Relaxed structures: C2/m CuAl(001) on F-43m TiPtSn(100)

3 cells of CuAl(001) on 4 of TiPtSn(100), with [130] along [01-1]; the film is strained by +3.6% and +1.4% in the plane and −1.8% along its normal. The learned potential PET-MAD placed the film on the substrate, for up to three pairs of terminations. DFT then relaxed up to 6 Å on each side of the interface, with the rest of the substrate held and the rest of the film rigid, and the same atoms of each slab alone.

The interface (45 Al, 45 Cu, 32 Pt, 32 Sn and 32 Ti atoms), relaxed in r2SCAN+rVV10:
186
Lattice="0 8.7377 0 -8.7377 0 0 0 0 53.76" pbc="T T F"
Pt -4.374 2.181 6.872
Pt -0.005 6.55 6.872
Sn -0.004 0.301 7.836
Sn -0.006 4.059 7.834
Sn -4.373 4.67 7.836
Sn -4.375 8.428 7.834
Ti -6.458 2.185 8.166
Ti -2.291 2.183 8.168
Ti -6.66 6.552 8.168
Ti -2.089 6.554 8.166
Pt -6.556 4.365 9.563
Pt -2.188 4.367 9.565
Pt -6.557 8.736 9.565
Pt -2.188 8.734 9.563
Ti -4.369 0 11.072
Ti 0 0.002 11.073
Sn -6.553 2.183 11.135
Sn -2.183 2.182 11.134
Ti -4.369 4.371 11.073
Ti 0 4.369 11.072
Sn -6.552 6.551 11.134
Sn -2.184 6.551 11.135
Pt -4.369 2.184 12.645
Pt 0 2.184 12.645
Pt -4.369 6.553 12.645
Pt 0 6.553 12.645
Sn -4.369 0 14.19
Sn 0 0 14.19
Ti -6.553 2.184 14.19
Ti -2.184 2.184 14.19
Sn -4.369 4.369 14.19
Sn 0 4.369 14.19
Ti -6.553 6.553 14.19
Ti -2.184 6.553 14.19
Pt -6.553 0 15.735
Pt -2.184 0 15.735
Pt -6.553 4.369 15.735
Pt -2.184 4.369 15.735
Ti -4.369 0 17.279
Ti 0 0 17.279
Sn -6.553 2.184 17.279
Sn -2.184 2.184 17.279
Ti -4.369 4.369 17.279
Ti 0 4.369 17.279
Sn -6.553 6.553 17.279
Sn -2.184 6.553 17.279
Pt -4.369 2.184 18.824
Pt 0 2.184 18.824
Pt -4.369 6.553 18.824
Pt 0 6.553 18.824
Sn -4.369 0 20.368
Sn 0 0 20.368
Ti -6.553 2.184 20.368
Ti -2.184 2.184 20.368
Sn -4.369 4.369 20.368
Sn 0 4.369 20.368
Ti -6.553 6.553 20.368
Ti -2.184 6.553 20.368
Pt -6.553 0 21.913
Pt -2.184 0 21.913
Pt -6.553 4.369 21.913
Pt -2.184 4.369 21.913
Ti -4.369 0 23.458
Ti 0 0 23.458
Sn -6.553 2.184 23.458
Sn -2.184 2.184 23.458
Ti -4.369 4.369 23.458
Ti 0 4.369 23.458
Sn -6.553 6.553 23.458
Sn -2.184 6.553 23.458
Pt -4.369 2.184 25.002
Pt 0 2.184 25.002
Pt -4.369 6.553 25.002
Pt 0 6.553 25.002
Sn -0.002 0 26.538
Ti -6.551 2.186 26.525
Ti -2.19 2.178 26.55
Sn -4.369 4.369 26.541
Sn -0.01 4.368 26.537
Ti -6.554 6.55 26.536
Ti -2.188 6.551 26.544
Sn -4.366 8.735 26.537
Pt -6.55 4.386 28.073
Pt -2.204 4.358 28.097
Pt -6.545 8.727 28.06
Pt -2.19 8.734 28.076
Ti -0.012 0.006 29.607
Sn -6.403 2.176 29.561
Ti -0.005 4.337 29.582
Sn -2.098 6.533 29.639
Sn -6.639 6.573 29.644
Ti -4.334 8.707 29.64
Sn -2.274 2.183 29.665
Ti -4.379 4.416 29.668
Pt -8.644 2.144 30.983
Pt -4.417 6.579 31.106
Cu -4.409 2.08 31.223
Cu -8.662 6.654 31.156
Cu -7.794 4.525 31.956
Cu -2.044 7.545 32.054
Cu -2.164 1.28 32.191
Cu -5.22 4.261 32.245
Al -6.562 1.868 32.402
Al -0.037 0.06 32.715
Al -6.414 6.476 32.748
Al -4.164 8.71 32.794
Al -0.679 3.141 33.123
Al -3.381 5.838 33.201
Al -3.56 2.94 33.362
Al -0.496 5.998 33.499
Al -6.886 3.889 34.03
Cu -7.871 1.519 34.635
Cu -5.013 7.276 34.715
Cu -7.565 7.67 34.695
Cu -1.819 1.758 34.767
Cu -2.088 4.42 34.759
Cu -4.67 4.665 34.9
Cu -3.407 0.176 35.926
Al -5.901 0.575 35.886
Al -0.825 8.54 35.918
Al -0.111 3.457 35.984
Cu -0.448 6.03 36.05
Al -2.97 6.461 35.987
Al -3.805 2.651 36.137
Al -6.651 5.712 36.053
Cu -6.297 3.076 36.18
Cu -7.891 1.522 37.312
Cu -2.066 4.435 37.312
Cu -4.978 7.347 37.312
Cu -1.801 1.766 37.38
Cu -4.714 4.678 37.38
Cu -7.626 7.591 37.38
Al -3.336 0.263 38.593
Al -6.249 3.176 38.593
Al -0.424 6.088 38.593
Al -6.257 0.236 38.806
Al -0.432 3.149 38.806
Al -3.345 6.061 38.806
Al -0.438 0.21 39.017
Al -3.35 3.122 39.017
Al -6.263 6.035 39.017
Cu -4.885 1.619 40.229
Cu -7.797 4.532 40.229
Cu -1.972 7.444 40.229
Cu -7.534 1.863 40.296
Cu -1.708 4.776 40.296
Cu -4.621 7.689 40.296
Al -2.906 0.674 41.523
Al -5.819 3.587 41.523
Al -8.731 6.499 41.523
Cu -0.402 0.263 41.56
Al -0.816 2.762 41.597
Cu -3.315 3.176 41.56
Al -3.729 5.675 41.597
Cu -6.228 6.088 41.56
Al -6.641 8.588 41.597
Cu -4.926 1.566 42.824
Cu -7.838 4.478 42.824
Cu -2.013 7.391 42.824
Cu -7.566 1.84 42.869
Cu -1.741 4.753 42.869
Cu -4.654 7.665 42.869
Al -0.38 0.287 44.038
Al -3.292 3.2 44.038
Al -6.205 6.112 44.038
Al -3.261 0.315 44.286
Al -6.174 3.228 44.286
Al -0.349 6.14 44.286
Al -6.212 0.28 44.519
Al -0.387 3.193 44.519
Al -3.299 6.105 44.519
Cu -1.93 1.646 45.817
Cu -4.843 4.559 45.817
Cu -7.755 7.471 45.817
Cu -4.504 1.986 45.871
Cu -7.416 4.898 45.871
Cu -1.591 7.811 45.871
Al -8.55 0.851 46.777
Al -2.725 3.763 46.777
Al -5.637 6.676 46.777
Cu -6.118 0.371 46.958
Al -6.584 2.817 46.976
Cu -0.293 3.284 46.958
Al -0.759 5.73 46.976
Cu -3.206 6.196 46.958
Al -3.672 8.643 46.976

The strained slab of C2/m CuAl(001) alone (45 Al and 45 Cu atoms), relaxed in r2SCAN+rVV10:
90
Lattice="0 8.7377 0 -8.7377 0 0 0 0 28" pbc="T T F"
Cu -2.156 1.386 6.519
Cu -5.068 4.298 6.519
Cu -7.98 7.211 6.519
Cu -4.714 1.74 6.571
Cu -7.627 4.653 6.571
Cu -1.801 7.566 6.572
Al -6.302 0.151 7.491
Al -0.267 0.362 7.519
Al -0.478 3.065 7.491
Al -3.182 3.273 7.522
Al -3.39 5.976 7.491
Al -6.093 6.186 7.521
Al -3.525 0.016 7.9
Al -6.439 2.928 7.899
Al -0.613 5.841 7.9
Cu -1.772 1.769 9.248
Cu -4.685 4.682 9.248
Cu -7.598 7.594 9.248
Cu -7.877 1.491 9.273
Cu -2.051 4.404 9.273
Cu -4.964 7.317 9.273
Cu -3.36 0.182 10.499
Al -5.869 0.589 10.458
Al -3.769 2.683 10.48
Cu -6.273 3.095 10.499
Al -0.043 3.502 10.458
Al -6.681 5.596 10.48
Cu -0.448 6.008 10.499
Al -2.956 6.414 10.458
Al -0.856 8.509 10.48
Cu -7.89 1.489 11.784
Cu -2.064 4.401 11.784
Cu -4.977 7.314 11.784
Cu -1.8 1.732 11.852
Cu -4.713 4.645 11.852
Cu -7.625 7.558 11.852
Al -3.335 0.23 13.065
Al -6.248 3.142 13.065
Al -0.423 6.055 13.065
Al -6.256 0.203 13.278
Al -0.431 3.115 13.278
Al -3.343 6.028 13.278
Al -0.437 0.176 13.489
Al -3.349 3.089 13.489
Al -6.262 6.002 13.489
Cu -4.884 1.586 14.702
Cu -7.796 4.498 14.702
Cu -1.971 7.411 14.702
Cu -7.532 1.83 14.769
Cu -1.707 4.743 14.769
Cu -4.62 7.655 14.769
Cu -0.401 0.23 16.032
Al -2.905 0.641 15.996
Cu -3.314 3.142 16.032
Al -5.817 3.553 15.996
Cu -6.226 6.055 16.032
Al -8.73 6.466 15.996
Al -0.815 2.729 16.069
Al -3.728 5.642 16.069
Al -6.64 8.554 16.069
Cu -4.925 1.532 17.296
Cu -7.565 1.807 17.342
Cu -7.837 4.445 17.296
Cu -1.74 4.72 17.342
Cu -2.012 7.357 17.296
Cu -4.652 7.632 17.342
Al -0.379 0.254 18.511
Al -3.291 3.166 18.511
Al -6.204 6.079 18.511
Al -3.26 0.282 18.759
Al -6.173 3.194 18.759
Al -0.348 6.107 18.759
Al -6.211 0.247 18.991
Al -0.386 3.16 18.991
Al -3.298 6.072 18.991
Cu -1.929 1.613 20.289
Cu -4.503 1.952 20.343
Cu -4.841 4.525 20.289
Cu -7.415 4.865 20.343
Cu -7.754 7.438 20.289
Cu -1.59 7.777 20.343
Al -8.549 0.818 21.25
Al -2.724 3.73 21.25
Al -5.636 6.643 21.25
Cu -6.117 0.338 21.43
Al -6.583 2.784 21.449
Cu -0.292 3.25 21.43
Al -0.758 5.697 21.449
Cu -3.205 6.163 21.43
Al -3.671 8.609 21.449

The interface (45 Al, 45 Cu, 32 Pt, 32 Sn and 32 Ti atoms), relaxed in r2SCAN+rVV10:
186
Lattice="0 8.7377 0 -8.7377 0 0 0 0 53.76" pbc="T T F"
Pt -4.374 2.181 6.924
Pt -0.005 6.55 6.924
Sn -0.004 0.301 7.888
Sn -0.006 4.059 7.887
Sn -4.373 4.67 7.888
Sn -4.375 8.428 7.887
Ti -6.458 2.185 8.218
Ti -2.291 2.183 8.22
Ti -6.66 6.552 8.22
Ti -2.089 6.554 8.218
Pt -6.556 4.365 9.615
Pt -2.188 4.367 9.617
Pt -6.557 8.736 9.617
Pt -2.188 8.734 9.615
Ti -4.369 0 11.124
Ti 0 0.002 11.126
Ti -4.369 4.371 11.126
Ti 0 4.369 11.124
Sn -6.553 2.183 11.187
Sn -2.183 2.182 11.187
Sn -6.552 6.551 11.187
Sn -2.184 6.551 11.187
Pt -4.369 2.184 12.698
Pt 0 2.184 12.698
Pt -4.369 6.553 12.698
Pt 0 6.553 12.698
Sn -4.369 0 14.242
Sn 0 0 14.242
Ti -6.553 2.184 14.242
Ti -2.184 2.184 14.242
Sn -4.369 4.369 14.242
Sn 0 4.369 14.242
Ti -6.553 6.553 14.242
Ti -2.184 6.553 14.242
Pt -6.553 0 15.787
Pt -2.184 0 15.787
Pt -6.553 4.369 15.787
Pt -2.184 4.369 15.787
Ti -4.369 0 17.332
Ti 0 0 17.332
Sn -6.553 2.184 17.332
Sn -2.184 2.184 17.332
Ti -4.369 4.369 17.332
Ti 0 4.369 17.332
Sn -6.553 6.553 17.332
Sn -2.184 6.553 17.332
Pt -4.369 2.184 18.876
Pt 0 2.184 18.876
Pt -4.369 6.553 18.876
Pt 0 6.553 18.876
Sn -4.369 0 20.421
Sn 0 0 20.421
Ti -6.553 2.184 20.421
Ti -2.184 2.184 20.421
Sn -4.369 4.369 20.421
Sn 0 4.369 20.421
Ti -6.553 6.553 20.421
Ti -2.184 6.553 20.421
Pt -6.553 0 21.965
Pt -2.184 0 21.965
Pt -6.553 4.369 21.965
Pt -2.184 4.369 21.965
Ti -4.369 0 23.51
Ti 0 0 23.51
Sn -6.553 2.184 23.51
Sn -2.184 2.184 23.51
Ti -4.369 4.369 23.51
Ti 0 4.369 23.51
Sn -6.553 6.553 23.51
Sn -2.184 6.553 23.51
Pt -4.369 2.184 25.055
Pt 0 2.184 25.055
Pt -4.369 6.553 25.055
Pt 0 6.553 25.055
Sn -8.735 0.002 26.588
Sn -4.369 -0.001 26.589
Ti -6.55 2.185 26.592
Ti -2.185 2.183 26.59
Sn -8.736 4.368 26.59
Sn -4.368 4.371 26.591
Ti -6.554 6.554 26.59
Ti -2.182 6.563 26.592
Pt -6.551 0.004 28.114
Pt -2.183 0.003 28.118
Pt -6.55 4.366 28.127
Pt -2.184 4.381 28.132
Ti 0 0.046 29.675
Sn -6.402 2.167 29.692
Sn -2.261 2.213 29.658
Ti -8.711 4.324 29.673
Ti -4.39 4.415 29.691
Sn -2.108 6.54 29.674
Sn -6.7 6.571 29.676
Ti -4.359 8.702 29.679
Pt -8.628 2.164 31.086
Pt -4.483 6.585 31.088
Cu -4.454 2.058 31.327
Cu -8.652 6.693 31.306
Cu -2.255 1.29 32.012
Cu -2.101 7.486 32.023
Cu -5.282 4.22 32.087
Cu -7.853 4.528 32.063
Al -0.265 0.226 32.836
Al -4.085 8.566 32.845
Al -6.252 6.28 32.923
Al -6.887 2.488 32.961
Cu -6.54 0.021 33.132
Al -3.197 3.392 33.057
Al -1.135 5.414 33.121
Cu -0.763 2.955 33.333
Cu -3.598 5.838 33.328
Cu -8.133 7.145 34.297
Cu -2.309 1.34 34.449
Cu -4.98 1.64 34.352
Cu -5.215 4.295 34.526
Cu -7.842 4.497 34.511
Cu -2.059 7.455 34.469
Al -6.477 0.1 35.642
Al -0.648 3.024 35.746
Al -3.545 5.923 35.748
Al -0.613 0.1 35.812
Al -3.595 2.969 35.89
Al -6.484 5.945 35.868
Al -3.609 0.036 36.068
Al -6.531 2.966 36.114
Al -0.651 5.911 36.102
Cu -8.036 1.46 37.335
Cu -2.211 4.372 37.335
Cu -5.123 7.285 37.335
Cu -1.947 1.704 37.402
Cu -4.86 4.617 37.402
Cu -7.772 7.529 37.402
Al -6.057 0.515 38.629
Al -0.232 3.428 38.629
Al -3.145 6.34 38.629
Cu -3.554 0.104 38.666
Al -3.967 2.603 38.703
Cu -6.466 3.016 38.666
Al -6.88 5.516 38.703
Cu -0.641 5.929 38.666
Al -1.055 8.428 38.703
Cu -8.074 1.418 39.926
Cu -2.249 4.331 39.926
Cu -5.162 7.243 39.926
Cu -1.985 1.662 39.995
Cu -4.897 4.574 39.995
Cu -7.81 7.487 39.995
Al -3.52 0.159 41.207
Al -6.433 3.072 41.207
Al -0.608 5.984 41.207
Al -6.441 0.132 41.421
Al -0.616 3.045 41.421
Al -3.528 5.957 41.421
Al -0.621 0.106 41.632
Al -3.534 3.018 41.632
Al -6.447 5.931 41.632
Cu -5.072 1.507 42.846
Cu -7.985 4.42 42.846
Cu -2.159 7.332 42.846
Cu -7.713 1.774 42.867
Cu -1.888 4.687 42.867
Cu -4.8 7.599 42.867
Cu -0.571 0.183 44.127
Al -3.075 0.589 44.114
Cu -3.484 3.095 44.127
Al -5.987 3.501 44.114
Cu -6.396 6.008 44.127
Al -0.162 6.414 44.114
Al -0.985 2.677 44.17
Al -3.897 5.59 44.17
Al -6.81 8.502 44.17
Cu -5.077 1.496 45.451
Cu -7.72 1.767 45.49
Cu -7.99 4.408 45.451
Cu -1.895 4.679 45.49
Cu -2.164 7.321 45.451
Cu -4.808 7.592 45.49
Al -0.574 0.171 46.675
Al -3.486 3.083 46.675
Al -6.399 5.996 46.675
Al -3.355 0.304 46.938
Al -6.268 3.217 46.938
Al -0.443 6.129 46.938
Al -6.517 0.056 46.962
Al -0.692 2.968 46.962
Al -3.605 5.881 46.962

The strained slab of C2/m CuAl(001) alone (45 Al and 45 Cu atoms), relaxed in r2SCAN+rVV10:
90
Lattice="0 8.7377 0 -8.7377 0 0 0 0 28" pbc="T T F"
Cu -2.402 1.27 6.489
Cu -4.805 1.779 6.507
Cu -5.314 4.183 6.489
Cu -7.718 4.692 6.507
Cu -8.227 7.095 6.489
Cu -1.893 7.604 6.507
Al -0.241 0.518 7.442
Al -3.154 3.431 7.442
Al -6.066 6.343 7.442
Al -6.947 2.55 7.485
Al -1.122 5.462 7.485
Al -4.035 8.375 7.485
Cu -6.518 0.066 7.631
Cu -0.693 2.979 7.631
Cu -3.606 5.891 7.631
Cu -2.264 1.408 8.946
Cu -5.176 4.321 8.946
Cu -8.089 7.233 8.946
Cu -4.96 1.625 8.968
Cu -7.873 4.538 8.968
Cu -2.048 7.451 8.968
Al -6.469 0.121 10.163
Al -0.644 3.034 10.163
Al -3.557 5.947 10.163
Al -0.637 0.121 10.338
Al -3.55 3.034 10.338
Al -6.463 5.946 10.338
Al -3.596 0.077 10.56
Al -6.509 2.99 10.56
Al -0.684 5.903 10.56
Cu -8.024 1.488 11.81
Cu -2.198 4.4 11.81
Cu -5.111 7.313 11.81
Cu -1.935 1.732 11.877
Cu -4.847 4.644 11.877
Cu -7.76 7.557 11.877
Cu -3.541 0.131 13.14
Al -6.045 0.542 13.104
Cu -6.454 3.044 13.14
Al -0.22 3.455 13.104
Cu -0.629 5.957 13.14
Al -3.132 6.368 13.104
Al -3.955 2.631 13.178
Al -6.867 5.543 13.178
Al -1.042 8.456 13.178
Cu -8.062 1.445 14.401
Cu -2.237 4.358 14.401
Cu -5.149 7.271 14.401
Cu -1.973 1.689 14.469
Cu -4.885 4.602 14.469
Cu -7.798 7.514 14.469
Al -3.508 0.187 15.682
Al -6.42 3.099 15.682
Al -0.595 6.012 15.682
Al -6.428 0.16 15.895
Al -0.603 3.072 15.895
Al -3.516 5.985 15.895
Al -0.609 0.133 16.107
Al -3.522 3.046 16.107
Al -6.434 5.958 16.107
Cu -5.06 1.534 17.32
Cu -7.701 1.802 17.341
Cu -7.972 4.447 17.32
Cu -1.875 4.714 17.341
Cu -2.147 7.36 17.32
Cu -4.788 7.627 17.341
Cu -0.559 0.21 18.602
Al -3.063 0.616 18.589
Al -0.973 2.704 18.644
Cu -3.471 3.123 18.602
Al -5.975 3.529 18.589
Al -3.885 5.617 18.644
Cu -6.384 6.035 18.602
Al -0.15 6.441 18.589
Al -6.798 8.53 18.644
Cu -5.065 1.523 19.926
Cu -7.977 4.436 19.926
Cu -2.152 7.348 19.926
Cu -7.708 1.794 19.964
Cu -1.883 4.707 19.964
Cu -4.795 7.62 19.964
Al -0.561 0.198 21.15
Al -3.474 3.111 21.15
Al -6.387 6.023 21.15
Al -6.505 0.083 21.436
Al -3.343 0.332 21.413
Al -0.68 2.995 21.436
Al -6.256 3.244 21.413
Al -3.592 5.908 21.436
Al -0.43 6.157 21.413

The interface (45 Al, 45 Cu, 32 Pt, 32 Sn and 32 Ti atoms), relaxed in r2SCAN+rVV10:
186
Lattice="0 8.7377 0 -8.7377 0 0 0 0 53.76" pbc="T T F"
Pt -4.374 2.181 6.783
Pt -0.005 6.55 6.783
Sn -0.004 0.301 7.747
Sn -0.006 4.059 7.746
Sn -4.373 4.67 7.747
Sn -4.375 8.428 7.746
Ti -6.458 2.185 8.077
Ti -2.291 2.183 8.079
Ti -6.66 6.552 8.079
Ti -2.089 6.554 8.077
Pt -6.556 4.365 9.474
Pt -2.188 4.367 9.476
Pt -6.557 8.736 9.476
Pt -2.188 8.734 9.474
Ti -4.369 0 10.983
Ti 0 0.002 10.985
Sn -6.553 2.183 11.046
Sn -2.183 2.182 11.046
Ti -4.369 4.371 10.985
Ti 0 4.369 10.983
Sn -6.552 6.551 11.046
Sn -2.184 6.551 11.046
Pt -4.369 2.184 12.557
Pt 0 2.184 12.557
Pt -4.369 6.553 12.557
Pt 0 6.553 12.557
Sn -4.369 0 14.101
Sn 0 0 14.101
Ti -6.553 2.184 14.101
Ti -2.184 2.184 14.101
Sn -4.369 4.369 14.101
Sn 0 4.369 14.101
Ti -6.553 6.553 14.101
Ti -2.184 6.553 14.101
Pt -6.553 0 15.646
Pt -2.184 0 15.646
Pt -6.553 4.369 15.646
Pt -2.184 4.369 15.646
Ti -4.369 0 17.191
Ti 0 0 17.191
Sn -6.553 2.184 17.191
Sn -2.184 2.184 17.191
Ti -4.369 4.369 17.191
Ti 0 4.369 17.191
Sn -6.553 6.553 17.191
Sn -2.184 6.553 17.191
Pt -4.369 2.184 18.735
Pt 0 2.184 18.735
Pt -4.369 6.553 18.735
Pt 0 6.553 18.735
Sn -4.369 0 20.28
Sn 0 0 20.28
Ti -6.553 2.184 20.28
Ti -2.184 2.184 20.28
Sn -4.369 4.369 20.28
Sn 0 4.369 20.28
Ti -6.553 6.553 20.28
Ti -2.184 6.553 20.28
Pt -6.553 0 21.825
Pt -2.184 0 21.825
Pt -6.553 4.369 21.825
Pt -2.184 4.369 21.825
Ti -4.369 0 23.369
Ti 0 0 23.369
Sn -6.553 2.184 23.369
Sn -2.184 2.184 23.369
Ti -4.369 4.369 23.369
Ti 0 4.369 23.369
Sn -6.553 6.553 23.369
Sn -2.184 6.553 23.369
Pt -4.369 2.184 24.914
Pt 0 2.184 24.914
Pt -4.369 6.553 24.914
Pt 0 6.553 24.914
Ti -6.56 2.194 26.42
Ti -6.559 6.537 26.431
Sn -4.351 8.734 26.418
Sn -0.024 8.736 26.427
Ti -2.19 2.187 26.464
Sn -4.358 4.373 26.464
Sn -0.031 4.366 26.488
Ti -2.182 6.544 26.473
Pt -6.557 8.706 27.91
Pt -6.564 4.372 27.963
Pt -2.2 4.373 28.039
Pt -2.185 8.72 27.999
Ti -4.395 0.016 29.421
Sn -6.412 2.147 29.424
Sn -6.765 6.551 29.538
Ti -8.731 8.662 29.482
Sn -2.237 2.191 29.551
Ti -4.435 4.428 29.569
Sn -2.132 6.527 29.634
Ti -8.689 4.32 29.723
Pt -8.629 2.003 30.957
Pt -4.466 6.707 30.955
Cu -4.337 2.266 31.166
Al -0.42 6.241 31.815
Al -3.661 0.085 32.141
Al -6.559 3.011 32.089
Cu -6.765 5.56 32.096
Al -7.204 8.277 32.075
Cu -1.016 8.584 32.164
Al -4.334 4.63 32.336
Al -1.891 2.234 32.417
Cu -8.647 4.051 32.938
Cu -2.622 6.832 33.205
Cu -5.54 1.145 33.435
Cu -5.323 7.193 33.433
Cu -8.198 1.406 33.497
Cu -2.359 4.278 33.621
Al -3.893 2.727 34.623
Al -6.816 5.65 34.595
Al -1.045 8.624 34.62
Al -6.839 2.815 34.847
Al -0.926 5.696 34.786
Al -3.922 8.542 34.871
Al -0.961 2.813 35.116
Al -3.904 5.654 35.098
Al -6.863 8.548 35.067
Cu -2.538 1.205 36.31
Cu -5.196 1.487 36.338
Cu -5.472 4.131 36.331
Cu -8.377 7.029 36.289
Cu -8.057 4.426 36.415
Cu -2.26 7.319 36.367
Al -0.557 0.289 37.599
Cu -0.966 2.79 37.635
Al -3.469 3.201 37.599
Cu -3.878 5.703 37.635
Al -6.382 6.114 37.599
Cu -6.791 8.616 37.635
Al -7.205 2.377 37.673
Al -1.379 5.29 37.673
Al -4.292 8.202 37.673
Cu -2.574 1.192 38.896
Cu -5.487 4.104 38.896
Cu -8.399 7.017 38.896
Cu -5.222 1.435 38.965
Cu -8.135 4.348 38.965
Cu -2.31 7.261 38.965
Al -0.932 2.845 40.177
Al -3.845 5.758 40.177
Al -6.757 8.671 40.177
Al -3.853 2.819 40.39
Al -6.765 5.731 40.39
Al -0.94 8.644 40.39
Al -6.771 2.792 40.602
Al -0.946 5.705 40.602
Al -3.859 8.617 40.602
Cu -8.306 1.289 41.814
Cu -2.481 4.201 41.814
Cu -5.393 7.114 41.814
Cu -2.217 1.533 41.881
Cu -5.129 4.446 41.881
Cu -8.042 7.358 41.881
Al -6.317 0.357 43.131
Cu -6.736 2.849 43.137
Al -0.492 3.27 43.131
Cu -0.911 5.762 43.137
Al -3.404 6.183 43.131
Cu -3.823 8.674 43.137
Al -4.252 2.416 43.195
Al -7.165 5.329 43.195
Al -1.339 8.241 43.195
Cu -8.324 1.26 44.371
Cu -2.207 1.553 44.36
Cu -2.499 4.172 44.371
Cu -5.119 4.465 44.36
Cu -5.412 7.085 44.371
Cu -8.032 7.378 44.36
Al -3.677 0.079 45.673
Al -6.59 2.991 45.673
Al -0.765 5.904 45.673
Al -1.044 2.715 46.057
Al -3.788 2.882 46.104
Al -3.956 5.627 46.057
Al -6.7 5.795 46.104
Al -6.869 8.54 46.057
Al -0.875 8.708 46.104
Cu -5.357 1.31 47.036
Cu -8.269 4.222 47.036
Cu -2.444 7.135 47.036
Cu -7.947 1.636 47.112
Cu -2.122 4.549 47.112
Cu -5.035 7.461 47.112

The strained slab of C2/m CuAl(001) alone (45 Al and 45 Cu atoms), relaxed in r2SCAN+rVV10:
90
Lattice="0 8.7377 0 -8.7377 0 0 0 0 28" pbc="T T F"
Al -3.522 0.233 6.514
Cu -3.988 2.678 6.519
Al -6.434 3.145 6.514
Cu -6.901 5.591 6.52
Al -0.609 6.058 6.514
Cu -1.076 8.503 6.52
Al -1.546 2.208 6.676
Al -4.459 5.12 6.676
Al -7.371 8.033 6.676
Cu -5.598 1.069 7.588
Cu -8.51 3.982 7.587
Cu -2.685 6.894 7.586
Cu -8.195 1.384 7.674
Cu -2.37 4.297 7.674
Cu -5.282 7.21 7.674
Al -3.9 2.768 8.973
Al -6.812 5.681 8.973
Al -0.988 8.594 8.973
Al -6.848 2.733 9.201
Al -1.023 5.645 9.201
Al -3.936 8.557 9.202
Al -0.991 2.765 9.45
Al -3.904 5.677 9.45
Al -6.817 8.59 9.45
Cu -2.546 1.21 10.646
Cu -5.459 4.123 10.646
Cu -8.371 7.036 10.646
Cu -5.18 1.489 10.692
Cu -8.093 4.401 10.692
Cu -2.268 7.314 10.693
Al -0.564 0.281 11.934
Al -3.477 3.193 11.934
Al -6.389 6.106 11.934
Al -7.212 2.369 12.007
Cu -0.973 2.782 11.97
Al -1.387 5.282 12.007
Cu -3.886 5.695 11.97
Al -4.3 8.194 12.007
Cu -6.798 8.607 11.97
Cu -2.581 1.184 13.231
Cu -5.494 4.096 13.231
Cu -8.407 7.009 13.231
Cu -5.23 1.427 13.299
Cu -8.142 4.34 13.299
Cu -2.317 7.252 13.299
Al -0.94 2.837 14.511
Al -3.852 5.75 14.511
Al -6.765 8.662 14.511
Al -3.86 2.81 14.725
Al -6.773 5.723 14.725
Al -0.948 8.635 14.725
Al -6.779 2.784 14.936
Al -0.954 5.696 14.936
Al -3.866 8.609 14.936
Cu -8.313 1.28 16.148
Cu -2.488 4.193 16.148
Cu -5.401 7.106 16.148
Cu -2.224 1.525 16.215
Cu -5.137 4.437 16.215
Cu -8.049 7.35 16.215
Al -6.324 0.349 17.465
Al -4.259 2.408 17.529
Cu -6.744 2.841 17.471
Al -0.499 3.262 17.465
Al -7.172 5.32 17.529
Cu -0.918 5.753 17.471
Al -3.412 6.174 17.465
Al -1.347 8.233 17.529
Cu -3.831 8.666 17.471
Cu -8.332 1.251 18.706
Cu -2.214 1.544 18.695
Cu -2.506 4.164 18.706
Cu -5.127 4.457 18.695
Cu -5.419 7.077 18.706
Cu -8.039 7.37 18.695
Al -3.685 0.07 20.007
Al -6.597 2.983 20.007
Al -0.772 5.896 20.007
Al -1.051 2.706 20.392
Al -3.795 2.874 20.439
Al -3.964 5.619 20.392
Al -6.708 5.787 20.439
Al -6.876 8.531 20.392
Al -0.883 8.699 20.439
Cu -5.364 1.302 21.37
Cu -7.955 1.628 21.447
Cu -8.277 4.214 21.37
Cu -2.13 4.54 21.447
Cu -2.452 7.127 21.37
Cu -5.042 7.453 21.447
